Relaxed point defects in GaInN2 (Pna21)

Each is one defect in a periodic cell, named by the atoms that it adds and removes. Nearby atoms may have rearranged, and its site needn't be the most stable one. Unless it was free, the lattice is the bulk crystal's, which may come from another functional.

One interstitial N atom (Ga16In16N33, charge -3), loosely relaxed in r2SCAN+rVV10:
65
Lattice="-5.7866 -6.7247 5.4326 5.7866 -6.7247 5.4326 -5.7866 6.7247 5.4326" pbc="T T T"
N 0.579 -2.379 2.152
Ga -0.466 -0.856 2.729
N -3.216 -2.693 4.5
N -0.421 -0.76 4.682
N 2.338 -5.777 4.836
N -3.469 0.972 4.827
N -3.428 -5.777 4.867
N -0.551 -4.25 4.922
In -5.24 -2.526 5.336
Ga -5.292 -5.868 5.442
Ga 0.464 -5.843 5.405
Ga -2.434 -4.187 5.409
Ga 3.357 -4.222 5.397
In -5.237 4.115 5.429
In 0.528 -2.497 5.475
In -2.489 -0.879 5.521
Ga -5.28 0.66 5.539
Ga -2.473 2.481 5.478
N -4.427 -1.156 6.646
N 0.332 -5.957 7.341
N 3.231 -4.152 7.338
N -2.548 -4.031 7.344
N 0.545 -9.124 7.442
N -5.41 -6.03 7.376
N -2.552 2.617 7.42
N 3.464 -7.648 7.543
N -8.022 -0.982 7.543
N -5.542 0.938 7.472
N -2.373 -7.66 7.551
N 0.652 -2.431 7.627
N -2.087 -0.895 7.709
Ga 2.408 -9.229 8.035
Ga -0.483 -7.569 8.043
Ga -3.455 -2.396 8.038
In 2.304 -5.92 8.136
In -3.419 -5.836 8.12
Ga -6.069 -0.911 8.056
In -3.472 0.747 8.074
Ga -3.354 -9.239 8.158
In -0.552 -4.166 8.15
Ga -0.299 -0.833 8.23
In -6.366 2.659 8.207
In -6.443 -4.409 8.28
N -5.378 -2.712 8.376
N -0.438 -7.465 9.95
N -3.273 -9.354 10.1
N -9.008 -2.641 10.09
N -3.141 -2.604 10.072
N -6.155 -0.639 10.079
N -0.261 -0.752 10.165
N -0.548 -11.039 10.264
N -3.478 -5.774 10.283
N -0.526 -4.389 10.296
N -6.414 -4.445 10.481
In -5.252 -2.566 10.608
In -2.353 -7.547 10.815
Ga -2.4 -4.2 10.826
In -8.117 -0.837 10.825
In -2.316 -0.818 10.797
Ga -5.332 -5.948 10.923
N -2.527 -4.075 12.752
N -5.27 -6.001 12.866
In -6.281 -4.204 13.473
Ga -3.259 -9.263 13.572
In -3.27 -5.899 13.566

One interstitial N atom (Ga16In16N33, charge +2, atomic moments summing to 0.7 μB), loosely relaxed in r2SCAN+rVV10:
65
Lattice="-5.7866 -6.7247 5.4326 5.7866 -6.7247 5.4326 -5.7866 6.7247 5.4326" pbc="T T T"
N 0.589 -2.4 2.176
N -2.314 -0.956 2.184
Ga -0.448 -0.859 2.741
N -3.233 -2.637 4.697
N -0.383 -0.729 4.668
N 2.327 -5.777 4.902
N -0.457 -4.258 4.887
N -3.473 0.952 4.879
N -3.003 -5.795 5.357
In -2.377 -0.784 5.441
Ga -5.726 -5.909 5.523
Ga 0.475 -5.872 5.475
Ga 3.296 -4.191 5.473
In -5.237 -2.553 5.468
In 0.586 -2.453 5.47
Ga -5.317 0.841 5.477
Ga -2.46 2.479 5.459
In -5.267 4.207 5.462
Ga -2.149 -3.889 5.588
N -5.426 -5.983 7.396
N 0.383 -5.997 7.405
N -2.465 -4.057 7.443
N 3.262 -4.087 7.406
N -5.4 0.734 7.414
N -2.521 2.634 7.395
N 0.602 -9.153 7.622
N -5.202 -2.419 7.617
N 0.585 -2.396 7.628
N -8.079 -0.962 7.588
N -2.328 -0.944 7.595
N -2.283 -7.696 7.688
In -3.399 -5.889 8.128
In -6.274 2.538 8.149
Ga -3.352 -9.265 8.193
Ga 2.47 -9.251 8.181
Ga -0.383 -7.574 8.211
In 2.389 -5.895 8.155
In -6.319 -4.17 8.173
In -0.448 -4.201 8.208
Ga -3.344 -2.488 8.178
Ga -6.213 -0.841 8.165
Ga -0.47 -0.847 8.158
In -3.403 0.836 8.174
N -9.712 0.974 10.002
N -3.253 -9.349 10.117
N -0.309 -7.473 10.134
N -3.254 -2.653 10.099
N -9.062 -2.644 10.116
N -0.456 -0.778 10.109
N -6.094 -0.745 10.116
N -0.628 -10.999 10.316
N -3.455 -5.782 10.331
N -6.377 -4.296 10.321
N -0.538 -4.316 10.343
In -2.31 -7.58 10.814
Ga -5.37 -5.873 10.834
Ga -2.398 -4.201 10.848
In -5.202 -2.587 10.893
In -2.45 -0.867 10.899
In -7.917 -1.168 11.032
N -5.468 -5.995 12.782
N -2.481 -4.075 12.808
In -3.413 -5.911 13.202
Ga -3.333 -9.231 13.605
In -6.312 -4.191 13.582

One interstitial N atom (Ga16In16N33, charge -2, atomic moments summing to 0.8 μB), loosely relaxed in r2SCAN+rVV10:
65
Lattice="-5.7866 -6.7247 5.4326 5.7866 -6.7247 5.4326 -5.7866 6.7247 5.4326" pbc="T T T"
N 0.585 -2.386 2.157
Ga -0.46 -0.859 2.734
N -3.212 -2.677 4.51
N -0.425 -0.746 4.683
N 2.331 -5.773 4.827
N -3.43 -5.773 4.86
N -0.55 -4.253 4.912
N -3.483 0.926 4.884
In -5.255 -2.529 5.248
Ga -5.29 -5.869 5.436
Ga 0.468 -5.839 5.414
Ga -2.433 -4.19 5.409
Ga 3.342 -4.221 5.401
In -5.24 4.155 5.432
In 0.534 -2.49 5.453
In -2.476 -0.907 5.537
Ga -5.348 0.784 5.478
Ga -2.469 2.478 5.471
N -4.507 -1.384 6.785
N 0.354 -5.957 7.348
N 3.215 -4.156 7.346
N -2.532 -4.055 7.349
N -5.396 -6.04 7.37
N -5.506 0.904 7.421
N -2.54 2.616 7.408
N 0.557 -9.124 7.475
N -2.355 -7.666 7.547
N 3.474 -7.646 7.544
N 0.644 -2.412 7.607
N -8.03 -0.981 7.554
N -2.118 -0.901 7.698
Ga 2.436 -9.23 8.036
Ga -0.475 -7.556 8.05
Ga -3.341 -9.239 8.15
In -3.407 -5.856 8.122
In -0.53 -4.159 8.123
Ga -3.39 -2.449 8.102
Ga -6.103 -0.891 8.079
In -3.46 0.763 8.08
In 2.316 -5.935 8.166
In -6.436 -4.407 8.221
Ga -0.313 -0.821 8.207
In -6.34 2.629 8.194
N -5.366 -2.704 8.398
N -0.42 -7.426 9.967
N -3.261 -9.348 10.093
N -9.019 -2.653 10.088
N -3.152 -2.595 10.1
N -0.274 -0.736 10.14
N -6.158 -0.636 10.082
N -0.562 -11.047 10.27
N -3.468 -5.771 10.284
N -0.541 -4.333 10.274
N -6.408 -4.415 10.419
In -5.255 -2.544 10.655
In -2.35 -7.548 10.826
Ga -2.408 -4.196 10.833
In -8.127 -0.839 10.82
In -2.315 -0.799 10.805
Ga -5.331 -5.926 10.901
N -5.29 -5.987 12.843
N -2.509 -4.084 12.76
In -6.287 -4.204 13.487
Ga -3.276 -9.261 13.572
In -3.293 -5.896 13.56

One interstitial Ga atom (Ga17In16N32, charge +3), loosely relaxed in r2SCAN+rVV10:
65
Lattice="-5.7866 -6.7247 5.4326 5.7866 -6.7247 5.4326 -5.7866 6.7247 5.4326" pbc="T T T"
N 0.565 -2.4 2.22
Ga -0.508 -0.842 2.73
N -3.335 -2.522 4.622
N -0.377 -0.731 4.665
N 2.412 -5.778 4.806
N -3.493 0.922 4.848
N -0.606 -4.372 4.927
N -3.355 -5.796 4.964
Ga 0.617 -5.902 5.316
Ga -2.529 -4.027 5.294
Ga 3.389 -4.199 5.393
In 0.532 -2.532 5.378
In -2.361 -0.803 5.433
Ga -2.451 2.464 5.419
Ga -5.305 -5.885 5.46
In -5.305 -2.515 5.455
Ga -5.34 0.837 5.453
In -5.299 4.195 5.511
Ga -1.587 -5.841 6.574
N 0.243 -5.952 7.335
N 3.229 -4.116 7.324
N -5.476 -5.993 7.385
N -2.457 -4.216 7.358
N -5.391 0.722 7.393
N -2.511 2.675 7.351
N 3.429 -7.656 7.548
N -2.28 -7.524 7.476
N 0.581 -2.366 7.523
N 0.572 -9.145 7.567
N -5.19 -2.448 7.609
N -2.298 -0.985 7.59
N -8.089 -0.965 7.675
Ga -3.337 -9.211 8.128
Ga 2.43 -9.214 8.111
In 2.361 -5.891 8.124
In -6.364 -4.189 8.135
Ga -6.187 -0.857 8.15
In -3.368 0.836 8.078
In -6.293 2.505 8.144
Ga -0.405 -7.646 8.223
Ga -3.329 -2.53 8.159
Ga -0.43 -0.827 8.156
In -3.626 -5.897 8.34
In -0.438 -4.024 8.304
N -9.167 -2.786 10.019
N -3.231 -9.332 10.064
N -0.404 -7.451 10.123
N -3.238 -2.659 10.089
N -6.144 -0.734 10.117
N -0.312 -0.737 10.097
N -0.524 -11.042 10.308
N -6.374 -4.318 10.297
N -3.486 -5.785 10.424
N -0.584 -4.314 10.385
In -8.215 -1.079 10.581
In -5.244 -2.564 10.846
In -2.325 -0.848 10.82
In -2.38 -7.562 10.931
Ga -5.377 -5.882 10.919
Ga -2.449 -4.214 10.925
N -5.412 -5.972 12.85
N -2.512 -4.086 12.864
Ga -3.371 -9.277 13.514
In -3.412 -5.884 13.583
In -6.306 -4.185 13.584

One interstitial Ga atom (Ga17In16N32, charge +1), loosely relaxed in r2SCAN+rVV10:
65
Lattice="-5.7866 -6.7247 5.4326 5.7866 -6.7247 5.4326 -5.7866 6.7247 5.4326" pbc="T T T"
N 0.57 -2.372 2.149
N -2.275 -0.853 2.14
Ga -0.427 -0.8 2.71
N -3.106 -2.583 4.506
N -0.348 -0.697 4.64
N 2.289 -5.765 4.881
N -3.446 -5.744 4.884
N -0.531 -4.277 4.854
N -3.468 0.927 4.85
Ga -5.351 -5.816 5.344
Ga -2.383 -4.171 5.331
Ga 0.437 -5.845 5.436
Ga 3.347 -4.197 5.374
In 0.527 -2.497 5.407
In -2.355 -0.826 5.414
Ga -5.322 0.806 5.425
In -5.26 4.189 5.424
Ga -2.541 2.51 5.465
Ga -4.59 -3.641 6.83
N 3.238 -4.098 7.339
N 0.329 -5.94 7.361
N -5.401 -5.844 7.37
N -2.613 -4.021 7.367
N -5.41 0.672 7.367
N -2.637 2.64 7.367
N -2.343 -7.687 7.548
N 0.602 -9.13 7.62
N 0.555 -2.419 7.568
N -8.078 -0.974 7.599
N -2.271 -0.895 7.6
Ga 2.57 -9.213 8.013
Ga -0.486 -7.525 8.052
In 2.31 -5.891 8.123
In -0.528 -4.17 8.148
In -6.249 2.523 8.127
Ga -3.357 -9.226 8.168
In -3.376 -5.944 8.172
Ga -6.231 -0.864 8.22
Ga -0.393 -0.827 8.158
In -3.428 0.84 8.169
N -5.164 -2.513 8.3
In -6.551 -4.278 8.436
Ga -3.153 -2.374 8.423
N -0.704 -11.157 10.007
N -0.405 -7.414 10.005
N -3.264 -9.321 10.101
N -9.057 -2.645 10.054
N -0.303 -0.731 10.093
In 0.493 -9.311 10.159
N -6.206 -0.67 10.16
N -3.424 -5.761 10.296
N -0.527 -4.332 10.299
N -3.097 -2.57 10.297
N -6.389 -4.335 10.547
In -5.213 -2.483 10.758
In -8.2 -0.842 10.832
In -2.337 -7.562 10.883
Ga -5.271 -5.915 10.882
Ga -2.369 -4.236 10.9
In -2.276 -0.7 10.888
N -5.314 -6.046 12.795
N -2.453 -4.131 12.811
In -6.361 -4.267 13.285
Ga -3.365 -9.241 13.55
In -3.358 -5.89 13.592

One interstitial Ga atom (Ga17In16N32, charge +2, atomic moments summing to 0.8 μB), loosely relaxed in r2SCAN+rVV10:
65
Lattice="-5.7866 -6.7247 5.4326 5.7866 -6.7247 5.4326 -5.7866 6.7247 5.4326" pbc="T T T"
N 0.595 -2.355 2.148
N -2.277 -0.885 2.147
Ga -0.428 -0.807 2.724
N -3.19 -2.573 4.622
N -0.346 -0.684 4.651
N -0.513 -4.289 4.829
N -3.445 -5.755 4.859
N 2.318 -5.767 4.869
N -3.474 0.965 4.858
In -5.294 -2.427 5.152
Ga -5.376 -5.914 5.286
Ga -2.336 -4.177 5.307
Ga 0.459 -5.872 5.41
Ga 3.324 -4.195 5.416
In 0.539 -2.493 5.397
In -2.347 -0.781 5.417
Ga -5.334 0.875 5.427
In -5.254 4.204 5.427
Ga -2.493 2.531 5.471
Ga -4.427 -4.17 6.767
N 0.345 -5.967 7.345
N -5.342 -5.854 7.384
N -2.57 -4.102 7.381
N 3.195 -4.082 7.359
N -5.408 0.714 7.361
N -2.548 2.63 7.387
N -2.287 -7.72 7.537
N 0.612 -9.119 7.628
N -5.174 -2.486 7.613
N 0.548 -2.403 7.558
N -8.097 -0.959 7.621
N -2.295 -0.906 7.58
Ga 2.514 -9.206 8.116
Ga -0.443 -7.548 8.099
In 2.327 -5.895 8.133
In -0.497 -4.18 8.142
Ga -0.432 -0.831 8.128
In -6.254 2.551 8.096
Ga -3.331 -9.247 8.153
Ga -6.231 -0.841 8.154
In -3.421 0.845 8.151
In -3.3 -6.058 8.3
In -6.541 -4.16 8.34
Ga -3.256 -2.394 8.264
N -0.421 -7.373 10.044
N -3.253 -9.326 10.091
N -9.056 -2.625 10.082
N -3.24 -2.602 10.15
N -0.379 -0.755 10.072
N -6.141 -0.733 10.087
N -0.617 -11.034 10.239
N -0.565 -4.286 10.294
N -3.444 -5.764 10.377
N -6.374 -4.285 10.422
In -8.153 -0.828 10.812
In -2.365 -7.57 10.924
Ga -5.322 -5.863 10.898
Ga -2.413 -4.186 10.885
In -5.244 -2.499 10.895
In -2.362 -0.789 10.873
N -5.384 -5.985 12.826
N -2.477 -4.072 12.814
In -6.319 -4.191 13.508
Ga -3.389 -9.223 13.582
In -3.38 -5.865 13.551

One interstitial In atom (Ga16In17N32, charge +3), loosely relaxed in r2SCAN+rVV10:
65
Lattice="-5.7866 -6.7247 5.4326 5.7866 -6.7247 5.4326 -5.7866 6.7247 5.4326" pbc="T T T"
N 0.599 -2.356 2.17
N -2.294 -0.915 2.208
Ga -0.428 -0.812 2.744
N -3.285 -2.677 4.711
N -0.369 -0.708 4.676
N -0.434 -4.28 4.787
N 2.396 -5.76 4.88
N -3.463 -5.726 4.922
N -3.47 0.934 4.87
Ga -5.385 -6.059 5.335
Ga 0.528 -5.854 5.388
Ga -2.198 -4.241 5.358
In 0.591 -2.492 5.399
In -2.374 -0.832 5.444
Ga -5.326 0.903 5.437
Ga 3.39 -4.186 5.454
Ga -2.506 2.51 5.489
In -5.232 4.185 5.452
In -4.537 -3.92 6.402
N 0.38 -5.9 7.309
N -5.39 -5.878 7.364
N -2.549 -4.094 7.371
N 3.258 -4.093 7.386
N -5.399 0.701 7.36
N -2.574 2.622 7.413
N -2.352 -7.684 7.502
N 0.577 -2.416 7.554
N -8.094 -0.949 7.646
N -2.3 -0.94 7.598
N 0.568 -9.092 7.707
N -5.185 -2.496 7.809
Ga -0.533 -7.407 7.974
Ga 2.537 -9.244 8.119
In 2.343 -5.881 8.144
Ga -6.215 -0.863 8.148
Ga -0.435 -0.875 8.125
In -6.238 2.541 8.068
Ga -3.325 -9.23 8.17
In -3.364 -5.98 8.242
In -0.494 -4.156 8.171
In -3.417 0.813 8.163
Ga -3.259 -2.427 8.327
In -6.489 -4.205 8.413
N -0.532 -7.19 9.947
In 0.35 -8.994 10.002
N -3.181 -9.324 10.106
N -9.047 -2.645 10.082
N -0.409 -0.825 10.065
N -6.128 -0.707 10.103
N -3.244 -2.609 10.22
N -0.489 -11.021 10.288
N -3.476 -5.75 10.348
N -0.571 -4.265 10.322
N -6.378 -4.303 10.515
In -8.152 -0.846 10.791
In -2.396 -7.519 10.94
Ga -5.322 -5.894 10.92
Ga -2.424 -4.208 10.903
In -5.259 -2.497 10.885
In -2.364 -0.81 10.922
N -2.484 -4.104 12.839
N -5.364 -6.029 12.853
In -6.348 -4.271 13.438
Ga -3.36 -9.241 13.579
In -3.379 -5.877 13.599

One interstitial In atom (Ga16In17N32, charge +1), loosely relaxed in r2SCAN+rVV10:
65
Lattice="-5.7866 -6.7247 5.4326 5.7866 -6.7247 5.4326 -5.7866 6.7247 5.4326" pbc="T T T"
N -2.263 -0.858 2.136
N 0.574 -2.371 2.155
Ga -0.421 -0.803 2.716
N -3.086 -2.593 4.492
N -0.349 -0.697 4.645
N -0.511 -4.268 4.837
N 2.299 -5.763 4.88
N -3.449 -5.737 4.881
N -3.471 0.915 4.854
Ga -5.36 -5.856 5.303
Ga -2.347 -4.177 5.332
Ga 0.45 -5.825 5.435
Ga 3.362 -4.198 5.376
In 0.537 -2.494 5.406
In -2.358 -0.839 5.423
Ga -5.326 0.809 5.426
In -5.256 4.189 5.436
Ga -2.563 2.502 5.482
In -4.7 -3.59 6.706
N 0.355 -5.915 7.35
N 3.249 -4.106 7.349
N -5.408 -5.853 7.365
N -2.557 -4.031 7.382
N -5.41 0.655 7.37
N -2.655 2.633 7.377
N -2.362 -7.687 7.537
N 0.6 -9.118 7.629
N 0.572 -2.421 7.563
N -8.074 -0.974 7.607
N -2.274 -0.914 7.608
Ga 2.606 -9.223 8.001
Ga -0.512 -7.473 7.995
In 2.321 -5.901 8.126
In -6.236 2.517 8.116
Ga -3.357 -9.228 8.177
In -3.374 -5.935 8.176
In -0.507 -4.163 8.166
Ga -0.392 -0.846 8.15
In -3.431 0.822 8.173
Ga -6.238 -0.859 8.258
N -5.192 -2.496 8.446
Ga -3.153 -2.394 8.449
In -6.58 -4.304 8.509
N -0.446 -7.343 9.946
N -0.697 -11.161 9.992
In 0.471 -9.225 9.969
N -3.251 -9.322 10.107
N -9.056 -2.652 10.056
N -0.31 -0.752 10.082
N -6.224 -0.638 10.199
N -3.427 -5.761 10.301
N -0.517 -4.322 10.314
N -3.086 -2.577 10.321
N -6.401 -4.347 10.604
In -5.217 -2.471 10.764
In -8.219 -0.84 10.83
In -2.332 -7.56 10.892
Ga -5.266 -5.926 10.894
Ga -2.362 -4.242 10.901
In -2.279 -0.704 10.888
N -5.31 -6.062 12.802
N -2.443 -4.146 12.808
In -6.377 -4.294 13.263
Ga -3.356 -9.243 13.552
In -3.355 -5.894 13.593

One interstitial In atom (Ga16In17N32, charge +2, atomic moments summing to 0.8 μB), loosely relaxed in r2SCAN+rVV10:
65
Lattice="-5.7866 -6.7247 5.4326 5.7866 -6.7247 5.4326 -5.7866 6.7247 5.4326" pbc="T T T"
N 0.589 -2.365 2.159
N -2.276 -0.882 2.175
Ga -0.419 -0.808 2.725
N -3.167 -2.626 4.595
N -0.351 -0.696 4.656
N -0.485 -4.27 4.815
N 2.345 -5.761 4.878
N -3.447 -5.743 4.898
N -3.468 0.928 4.864
Ga -5.353 -5.962 5.311
Ga -2.291 -4.214 5.346
Ga 0.485 -5.831 5.409
Ga 3.371 -4.194 5.416
In 0.558 -2.493 5.405
In -2.357 -0.829 5.431
Ga -5.328 0.86 5.427
In -5.241 4.188 5.44
Ga -2.533 2.507 5.496
In -4.667 -3.741 6.572
N 0.364 -5.902 7.325
N -5.393 -5.86 7.361
N -2.57 -4.065 7.37
N 3.253 -4.105 7.367
N -5.406 0.678 7.36
N -2.613 2.623 7.406
N -2.362 -7.69 7.519
N 0.588 -9.099 7.65
N 0.572 -2.421 7.56
N -8.085 -0.965 7.619
N -2.289 -0.932 7.6
Ga 2.573 -9.233 8.047
Ga -0.525 -7.439 7.968
In 2.323 -5.892 8.138
Ga -0.418 -0.864 8.14
In -6.235 2.529 8.096
Ga -3.343 -9.232 8.18
In -3.368 -5.957 8.208
In -0.509 -4.16 8.164
N -5.197 -2.509 8.213
Ga -6.231 -0.858 8.204
In -3.426 0.81 8.168
Ga -3.2 -2.422 8.391
In -6.549 -4.281 8.482
N -0.493 -7.252 9.931
In 0.427 -9.085 9.952
N -3.223 -9.325 10.111
N -9.046 -2.653 10.066
N -0.357 -0.787 10.075
N -0.587 -11.089 10.155
N -6.177 -0.666 10.153
N -3.448 -5.755 10.325
N -0.543 -4.289 10.314
N -3.153 -2.591 10.278
N -6.385 -4.325 10.581
In -5.232 -2.484 10.778
In -8.183 -0.849 10.812
In -2.358 -7.542 10.908
Ga -5.286 -5.911 10.915
Ga -2.388 -4.227 10.906
In -2.318 -0.751 10.909
N -5.337 -6.048 12.835
N -2.46 -4.129 12.826
In -6.353 -4.274 13.341
Ga -3.358 -9.246 13.562
In -3.363 -5.891 13.595

N in place of one Ga atom (Ga15In16N33, charge +2), loosely relaxed in r2SCAN+rVV10:
64
Lattice="-5.7866 -6.7247 5.4326 5.7866 -6.7247 5.4326 -5.7866 6.7247 5.4326" pbc="T T T"
N 0.606 -2.446 2.167
Ga -0.441 -0.885 2.615
N -0.309 -0.718 4.565
N -3.251 -2.604 4.659
N 2.289 -5.793 4.854
N -0.65 -4.338 4.894
N -3.442 0.933 4.911
N -3.875 -5.798 4.989
N -5.332 -5.9 5.429
In -5.221 -2.546 5.446
In 0.538 -2.545 5.407
In -2.304 -0.825 5.432
Ga -5.328 0.842 5.446
Ga -2.4 2.505 5.43
In -5.225 4.212 5.447
Ga 0.419 -5.892 5.457
Ga 3.339 -4.307 5.48
Ga -2.518 -4.163 5.485
N -5.401 -6 6.984
N 0.378 -5.992 7.403
N -2.535 -4.086 7.402
N 3.282 -4.115 7.391
N -5.414 0.73 7.388
N -2.454 2.619 7.392
N 0.567 -9.156 7.613
N -2.326 -7.676 7.591
N 3.476 -7.669 7.574
N -5.195 -2.399 7.6
N 0.577 -2.39 7.617
N -2.258 -0.938 7.64
Ga 2.451 -9.238 8.142
In -3.416 -5.9 8.077
In -6.275 -4.201 8.06
In -0.52 -4.188 8.146
Ga -0.385 -0.776 8.145
In -3.413 0.837 8.116
In -6.319 2.512 8.149
Ga -3.3 -9.268 8.163
Ga -0.45 -7.576 8.161
In 2.371 -5.904 8.181
Ga -3.323 -2.493 8.181
Ga -6.244 -0.838 8.163
N -3.181 -9.417 10.117
N -0.371 -7.49 10.114
N -9.046 -2.651 10.094
N -3.224 -2.582 10.128
N -6.225 -0.725 10.116
N -3.453 -5.768 10.239
N -6.326 -4.317 10.226
N -0.19 -0.413 10.247
N -0.559 -4.276 10.318
N -0.35 -11.366 10.427
Ga -5.308 -5.865 10.816
In -2.376 -7.547 10.868
Ga -2.44 -4.205 10.868
In -5.268 -2.522 10.857
In -8.222 -0.853 10.876
In -2.339 -0.772 10.863
N -5.394 -5.976 12.747
N -2.536 -4.118 12.831
N -2.337 -7.651 13.052
Ga -3.326 -9.249 13.585
In -3.456 -5.893 13.595
In -6.255 -4.238 13.602

N in place of one Ga atom (Ga15In16N33, charge -2), loosely relaxed in r2SCAN+rVV10:
64
Lattice="-5.7866 -6.7247 5.4326 5.7866 -6.7247 5.4326 -5.7866 6.7247 5.4326" pbc="T T T"
N 0.567 -2.441 2.245
N -2.35 -0.959 2.262
Ga -0.46 -0.861 2.806
N -3.066 -5.797 4.741
N -3.259 -2.671 4.689
N -0.427 -0.751 4.768
N 2.386 -5.886 4.945
N -0.465 -4.304 4.914
N -3.494 0.946 4.885
Ga -2.364 -4.234 5.436
In -5.27 -2.601 5.431
In -2.438 -0.841 5.422
Ga -2.52 2.532 5.448
Ga 0.479 -5.929 5.457
Ga 3.299 -4.215 5.452
In 0.52 -2.517 5.457
Ga -5.345 0.829 5.465
In -5.465 4.286 5.497
N 0.361 -5.996 7.4
N -2.491 -4.096 7.38
N 3.212 -4.086 7.404
N -5.41 0.71 7.414
N -2.572 2.605 7.385
N 0.591 -9.133 7.581
N -2.303 -7.714 7.611
N -5.453 -6.026 7.634
N -5.2 -2.426 7.589
N 0.549 -2.381 7.645
N -2.319 -0.944 7.613
Ga -0.432 -0.762 7.908
In -3.442 -5.913 8.063
In 2.364 -5.902 8.148
In -6.323 -4.22 8.101
Ga -3.359 -9.259 8.185
Ga 2.439 -9.265 8.178
Ga -0.44 -7.585 8.178
In -0.519 -4.2 8.186
Ga -3.339 -2.545 8.167
Ga -6.237 -0.873 8.168
In -3.418 0.816 8.215
In -6.31 2.506 8.186
N -0.064 -0.077 9.773
N -3.314 -9.351 10.127
N -0.343 -7.473 10.118
N -3.291 -2.688 10.091
N -9.191 -2.619 10.144
N -6.123 -0.778 10.106
N -0.756 -10.817 10.186
N -3.455 -5.81 10.28
N -0.58 -4.37 10.325
N -6.434 -4.271 10.305
N 0.374 -12.62 10.393
In -2.356 -7.581 10.839
Ga -5.344 -5.841 10.769
Ga -2.448 -4.249 10.851
In -5.257 -2.555 10.857
In -2.203 -0.977 10.937
In -8.155 -0.875 10.873
N -5.366 -5.907 12.705
N -2.497 -4.079 12.791
N -2.312 -7.709 13.005
In -6.333 -4.166 13.539
Ga -3.362 -9.228 13.628
In -3.379 -5.887 13.561

N in place of one Ga atom (Ga15In16N33, charge +1, atomic moments summing to 0.7 μB), loosely relaxed in r2SCAN+rVV10:
64
Lattice="-5.7866 -6.7247 5.4326 5.7866 -6.7247 5.4326 -5.7866 6.7247 5.4326" pbc="T T T"
N 0.607 -2.444 2.16
Ga -0.442 -0.886 2.62
N -0.315 -0.715 4.57
N -3.257 -2.614 4.663
N 2.3 -5.79 4.859
N -0.645 -4.339 4.893
N -3.444 0.934 4.905
N -3.876 -5.801 4.993
N -5.342 -5.906 5.439
In -5.244 -2.553 5.434
In 0.54 -2.545 5.41
In -2.311 -0.83 5.431
Ga -5.327 0.844 5.447
Ga -2.405 2.507 5.43
In -5.236 4.219 5.436
Ga 0.427 -5.89 5.453
Ga 3.364 -4.297 5.473
Ga -2.521 -4.186 5.477
N -5.406 -6.002 6.994
N 0.38 -5.991 7.398
N -2.534 -4.087 7.398
N 3.28 -4.112 7.391
N -5.41 0.731 7.389
N -2.461 2.618 7.387
N 0.572 -9.151 7.607
N -2.323 -7.678 7.587
N 3.473 -7.671 7.578
N -5.191 -2.398 7.592
N 0.578 -2.385 7.621
N -2.26 -0.937 7.636
Ga 2.45 -9.24 8.146
In -3.415 -5.902 8.077
In -6.275 -4.196 8.063
In -0.519 -4.186 8.145
In -3.41 0.838 8.124
Ga -3.303 -9.268 8.162
Ga -0.449 -7.574 8.16
In 2.372 -5.902 8.178
Ga -3.323 -2.495 8.178
Ga -6.24 -0.84 8.162
Ga -0.387 -0.774 8.16
In -6.317 2.515 8.153
N -3.184 -9.416 10.113
N -0.369 -7.475 10.109
N -9.044 -2.645 10.096
N -3.226 -2.59 10.121
N -6.207 -0.729 10.112
N -3.457 -5.77 10.242
N -6.331 -4.319 10.229
N -0.56 -4.284 10.314
N -0.199 -0.417 10.253
N -0.364 -11.361 10.429
Ga -5.312 -5.866 10.824
In -2.373 -7.552 10.863
Ga -2.439 -4.207 10.867
In -5.265 -2.526 10.856
In -8.214 -0.836 10.866
In -2.339 -0.785 10.863
N -5.391 -5.971 12.759
N -2.534 -4.114 12.826
N -2.33 -7.656 13.044
Ga -3.326 -9.247 13.587
In -3.445 -5.893 13.61
In -6.262 -4.227 13.615

N in place of one Ga atom (Ga15In16N33, charge -1, atomic moments summing to 0.7 μB), loosely relaxed in r2SCAN+rVV10:
64
Lattice="-5.7866 -6.7247 5.4326 5.7866 -6.7247 5.4326 -5.7866 6.7247 5.4326" pbc="T T T"
N 0.57 -2.389 2.164
N -2.34 -0.959 2.203
Ga -0.451 -0.827 2.786
N -3.275 -2.666 4.67
N -0.392 -0.762 4.742
N -3.028 -5.8 4.813
N 2.252 -5.798 4.894
N -0.462 -4.233 4.884
N -3.473 0.947 4.881
Ga 0.403 -5.879 5.441
Ga -2.345 -4.208 5.431
In -5.275 -2.719 5.416
In -2.412 -0.852 5.424
Ga -2.484 2.526 5.442
In -5.281 4.403 5.434
Ga 3.278 -4.272 5.455
In 0.587 -2.498 5.484
Ga -5.333 0.849 5.457
N 0.349 -5.994 7.398
N -2.479 -4.07 7.379
N 3.236 -4.095 7.39
N -5.433 0.731 7.392
N -2.567 2.617 7.383
N 0.573 -9.157 7.608
N -2.295 -7.698 7.615
N -5.466 -5.999 7.55
N -5.213 -2.45 7.569
N -2.343 -0.931 7.583
N 0.561 -2.369 7.672
In -3.455 -5.892 8.007
Ga -3.335 -2.524 8.143
Ga -6.235 -0.871 8.142
Ga -0.471 -0.765 8.08
In -6.312 2.546 8.148
Ga 2.445 -9.27 8.164
Ga -3.345 -9.236 8.165
Ga -0.442 -7.585 8.186
In 2.354 -5.896 8.158
In -6.318 -4.227 8.162
In -0.515 -4.183 8.187
In -3.446 0.824 8.172
N -0.496 -0.339 10.044
N -3.201 -9.368 10.11
N -0.319 -7.522 10.132
N -9.08 -2.611 10.11
N -3.214 -2.62 10.092
N -6.072 -0.784 10.083
N -0.667 -11.355 10.207
N -3.432 -5.769 10.25
N -0.525 -4.238 10.348
N 0.107 -12.554 10.394
N -6.383 -4.294 10.355
In -2.345 -7.53 10.846
Ga -5.304 -5.876 10.815
Ga -2.421 -4.217 10.864
In -5.219 -2.556 10.861
In -8.075 -0.867 10.879
In -2.417 -0.803 10.915
N -5.357 -5.977 12.761
N -2.516 -4.094 12.799
N -2.31 -7.689 12.999
In -6.326 -4.221 13.468
Ga -3.333 -9.22 13.6
In -3.393 -5.894 13.654
